Relaxed structures: CoPt4Ni2Cu

The amount of Mn in CoPt4Ni2Cu was varied, by putting it in place of one Ni atom (site 2 of 2) in cells of 32 and 16 atoms. In each cell the atoms and the lattice relaxed.

Mn substituting for Ni (site 2 of 2) in CoPt4Ni2Cu (P4mm), 12.5% Mn, spin-polarized, relaxed in PBEsol:
{"group": "I4mm", "cell": {"a": 5.381, "c": 28.82}, "sites": [["Co", "2a", 0, 0, 0.4996], ["Co", "2a", 0, 0, 0], ["Co", "4b", 0, 0.5, 0.4998], ["Cu", "2a", 0, 0, 0.3742], ["Cu", "2a", 0, 0, 0.875], ["Cu", "4b", 0, 0.5, 0.3744], ["Mn", "2a", 0, 0, 0.2493], ["Ni", "2a", 0, 0, 0.1248], ["Ni", "2a", 0, 0, 0.6238], ["Ni", "2a", 0, 0, 0.7486], ["Ni", "4b", 0, 0.5, 0.1248], ["Ni", "4b", 0, 0.5, 0.2488], ["Pt", "8c", 0.2489, 0.2489, 0.8107], ["Pt", "8c", 0.2493, 0.2493, 0.6867], ["Pt", "8c", 0.2498, 0.2498, 0.4385], ["Pt", "8c", 0.2499, 0.2499, 0.0618]]}

Mn substituting for Ni (site 2 of 2) in CoPt4Ni2Cu (P4mm), 25% Mn, spin-polarized, relaxed in PBEsol:
16
Lattice="-2.6937 2.6937 0 -2.6937 -2.6937 0 2.6937 0 14.4216" pbc="T T T"
Co 0 0 0.004
Pt -1.347 -1.347 1.779
Pt -1.347 1.347 1.779
Ni -2.694 0 3.592
Ni 0 0 3.566
Pt -1.347 -1.347 5.373
Pt -1.347 1.347 5.373
Ni -2.694 0 7.178
Mn 0 0 7.187
Pt -1.347 -1.347 8.974
Pt -1.347 1.347 8.974
Cu -2.694 0 10.806
Cu 0 0 10.819
Pt -1.347 -1.347 12.652
Pt -1.347 1.347 12.652
Co 0 0 14.407
